Relaxed structures: Pm-3m CsCl(110) on F-43m ThNiSn(110)

4 cells of CsCl(110) on 3 of ThNiSn(110), with [001] along [1-1-2]; the film is strained by −2.1% and −2.1% in the plane and +1.5% along its normal. The learned potential PET-MAD placed the film on the substrate, for up to three pairs of terminations. DFT then relaxed up to 6 Å on each side of the interface, with the rest of the substrate held and the rest of the film rigid, and the same atoms of each slab alone.

The interface (28 Cl, 28 Cs, 30 Ni, 30 Sn and 30 Th atoms), relaxed in r2SCAN+rVV10:
146
Lattice="4.6261 6.5422 0 -9.2521 6.5422 0 0 0 56" pbc="T T F"
Sn -6.945 6.664 6.978
Sn -2.319 6.664 6.978
Sn 2.307 6.664 6.978
Th -2.319 3.347 7.093
Th 2.307 3.347 7.093
Th -2.319 9.889 7.093
Ni -0.005 1.612 7.234
Ni -4.631 8.154 7.234
Ni -0.005 8.154 7.234
Th -0.003 0.032 9.308
Sn -4.626 3.307 9.347
Sn 0 3.307 9.347
Ni -2.317 4.887 9.332
Ni 2.309 4.887 9.332
Th -4.629 6.574 9.308
Th -0.003 6.575 9.308
Sn -4.626 9.849 9.347
Ni -2.317 11.429 9.332
Ni 0 1.636 11.654
Th -2.313 3.271 11.654
Th 2.313 3.271 11.654
Sn -6.939 6.542 11.654
Sn -2.313 6.542 11.654
Sn 2.313 6.542 11.654
Ni -4.626 8.178 11.654
Ni 0 8.178 11.654
Th -2.313 9.813 11.654
Th 0 0 13.967
Sn -4.626 3.271 13.967
Sn 0 3.271 13.967
Ni -6.939 4.907 13.967
Ni -2.313 4.907 13.967
Ni 2.313 4.907 13.967
Th -4.626 6.542 13.967
Th 0 6.542 13.967
Sn -4.626 9.813 13.967
Ni 0 1.636 16.28
Th -2.313 3.271 16.28
Th 2.313 3.271 16.28
Sn -6.939 6.542 16.28
Sn -2.313 6.542 16.28
Sn 2.313 6.542 16.28
Ni -4.626 8.178 16.28
Ni 0 8.178 16.28
Th -2.313 9.813 16.28
Th 0 0 18.593
Sn -4.626 3.271 18.593
Sn 0 3.271 18.593
Ni -6.939 4.907 18.593
Ni -2.313 4.907 18.593
Ni 2.313 4.907 18.593
Th -4.626 6.542 18.593
Th 0 6.542 18.593
Sn -4.626 9.813 18.593
Ni 0 1.636 20.906
Th -2.313 3.271 20.906
Th 2.313 3.271 20.906
Sn -6.939 6.542 20.906
Sn -2.313 6.542 20.906
Sn 2.313 6.542 20.906
Ni -4.626 8.178 20.906
Ni 0 8.178 20.906
Th -2.313 9.813 20.906
Th 0 0 23.22
Sn -4.626 3.271 23.22
Sn 0 3.271 23.22
Ni -6.939 4.907 23.22
Ni -2.313 4.907 23.22
Ni 2.313 4.907 23.22
Th -4.626 6.542 23.22
Th 0 6.542 23.22
Sn -4.626 9.813 23.22
Th -2.294 3.289 25.524
Sn -2.32 6.597 25.512
Th -2.329 9.849 25.507
Ni -0.003 1.555 25.604
Th 2.303 3.299 25.552
Sn -6.937 6.609 25.558
Sn 2.315 6.572 25.573
Ni -4.619 8.118 25.568
Ni -0.005 8.111 25.555
Ni -6.923 4.932 27.542
Ni -2.292 4.92 27.531
Ni 2.301 4.906 27.62
Sn -4.635 3.368 27.718
Sn -4.6 9.868 27.813
Th -0.003 0.051 27.942
Sn -0.003 3.359 27.894
Th -4.573 6.535 27.864
Th -0.046 6.622 27.871
Cl 2.263 6.247 29.76
Cl -1.067 7.383 30.7
Cs -2.883 2.759 30.791
Cl -4.426 6.122 30.799
Cs -2.367 10.494 30.829
Cl -8.583 6.958 30.895
Cs -6.075 9.035 30.963
Cs 0.129 4.567 31.506
Cs -2.869 6.575 33.832
Cs 4.145 6.502 34.028
Cl -4.027 9.782 34.072
Cl -1.657 3.263 34.18
Cl -6.29 6.481 34.347
Cl 0.697 6.461 34.309
Cs -0.504 9.755 34.344
Cs 1.84 3.142 34.562
Cl 0.653 1.567 37.173
Cl -3.973 4.838 37.173
Cs -0.504 4.838 37.173
Cl 2.966 4.838 37.173
Cs -5.13 8.109 37.173
Cl -1.66 8.109 37.173
Cs 1.809 8.109 37.173
Cs -2.817 11.38 37.173
Cl -1.66 3.202 40.108
Cs 1.809 3.202 40.108
Cl -6.286 6.473 40.108
Cs -2.817 6.473 40.108
Cl 0.653 6.473 40.108
Cs 4.122 6.473 40.108
Cl -3.973 9.745 40.108
Cs -0.504 9.745 40.108
Cl 0.653 1.567 43.044
Cl -3.973 4.838 43.044
Cs -0.504 4.838 43.044
Cl 2.966 4.838 43.044
Cs -5.13 8.109 43.044
Cl -1.66 8.109 43.044
Cs 1.809 8.109 43.044
Cs -2.817 11.38 43.044
Cl -1.66 3.201 46.015
Cs 1.817 3.208 45.995
Cl -6.286 6.472 46.015
Cs -2.809 6.479 45.995
Cl 0.653 6.472 46.015
Cs 4.13 6.479 45.995
Cl -3.973 9.743 46.015
Cs -0.496 9.75 45.995
Cl 0.649 1.568 48.902
Cl -3.977 4.839 48.902
Cs -0.505 4.839 48.926
Cl 2.962 4.839 48.902
Cs -5.13 8.111 48.926
Cl -1.664 8.11 48.902
Cs 1.809 8.111 48.926
Cs -2.817 11.382 48.926

The strained slab of Pm-3m CsCl(110) alone (28 Cl and 28 Cs atoms), relaxed in r2SCAN+rVV10:
56
Lattice="4.6261 6.5422 0 -9.2521 6.5422 0 0 0 30.72" pbc="T T F"
Cs 1.796 8.145 6.531
Cs -2.835 11.423 6.539
Cl 0.633 1.601 6.559
Cl -3.99 4.875 6.572
Cs -0.519 4.874 6.553
Cl 2.944 4.873 6.57
Cs -5.146 8.145 6.552
Cl -1.68 8.146 6.567
Cl -1.676 3.23 9.455
Cs 1.793 3.227 9.474
Cl -6.303 6.502 9.461
Cs -2.823 6.499 9.468
Cl 0.638 6.502 9.459
Cs 4.107 6.504 9.472
Cl -3.993 9.779 9.463
Cs -0.522 9.775 9.478
Cl 0.638 1.597 12.436
Cl -3.988 4.868 12.436
Cs -0.518 4.868 12.436
Cl 2.951 4.868 12.436
Cs -5.144 8.139 12.436
Cl -1.675 8.139 12.436
Cs 1.795 8.139 12.436
Cs -2.831 11.41 12.436
Cl -1.675 3.233 15.371
Cs 1.795 3.233 15.371
Cl -6.301 6.504 15.371
Cs -2.831 6.504 15.371
Cl 0.638 6.504 15.371
Cs 4.108 6.504 15.371
Cl -3.988 9.775 15.371
Cs -0.518 9.775 15.371
Cl 0.638 1.597 18.307
Cl -3.988 4.868 18.307
Cs -0.518 4.868 18.307
Cl 2.951 4.868 18.307
Cs -5.144 8.139 18.307
Cl -1.675 8.139 18.307
Cs 1.795 8.139 18.307
Cs -2.831 11.41 18.307
Cl -1.674 3.231 21.278
Cs 1.803 3.238 21.258
Cl -6.3 6.502 21.278
Cs -2.824 6.509 21.258
Cl 0.639 6.502 21.278
Cs 4.116 6.509 21.258
Cl -3.987 9.773 21.278
Cs -0.51 9.78 21.258
Cl 0.635 1.598 24.165
Cl -3.991 4.869 24.165
Cs -0.519 4.87 24.189
Cl 2.948 4.869 24.165
Cs -5.145 8.141 24.189
Cl -1.678 8.14 24.165
Cs 1.794 8.141 24.189
Cs -2.832 11.412 24.189
